Relaxed surfaces of AlNSi4C4 (Pmn21)

Miller indices refer to the conventional cell with roughly a = 3.1 Å, b = 15.4 Å, c = 4.4 Å. A slab's termination, or an adsorbate's site, needn't be the most stable one. Unless it was free, the lattice is the bulk crystal's, which may come from another functional.

A (010) slab (2 Al, 8 C, 2 N and 8 Si atoms), relaxed in r2SCAN:
20
Lattice="3.0814 0 0 0 4.3669 0 0 0 27.7567" pbc="T T F"
N 0 1.04 7.019
Al 1.541 1.954 7.169
Si 0 0.025 8.463
C 1.541 3.361 8.498
C 0 1.152 10.017
Si 1.541 2.247 10.042
Si 0 0.068 11.564
C 1.541 3.343 11.574
C 0 1.158 13.107
Si 1.541 2.249 13.111
Si 0 0.066 14.645
C 1.541 3.342 14.65
C 0 1.159 16.183
Si 1.541 2.251 16.193
Si 0 0.064 17.715
C 1.541 3.335 17.74
C 0 1.178 19.259
Si 1.541 2.208 19.293
Al 0 4.137 20.588
N 1.541 3.223 20.737
